Relaxed crystal structures

Ni3Se4 (C2/m), relaxed in r2SCAN+rVV10:
{"group": "C2/m", "cell": {"a": 12.236, "b": 3.626, "c": 6.193, "beta": 121.78}, "sites": [["Ni", "2a", 0, 0, 0], ["Ni", "4i", 0.2602, 0, 0.2463], ["Se", "4i", 0.1199, 0, 0.7816], ["Se", "4i", 0.3664, 0, 0.7079]]}

Pd3Se4 (C2/m), relaxed in r2SCAN+rVV10:
{"group": "C2/m", "cell": {"a": 12.948, "b": 3.82, "c": 6.369, "beta": 120.7}, "sites": [["Pd", "2a", 0, 0, 0], ["Pd", "4i", 0.2621, 0, 0.2395], ["Se", "4i", 0.1136, 0, 0.7715], ["Se", "4i", 0.3613, 0, 0.707]]}
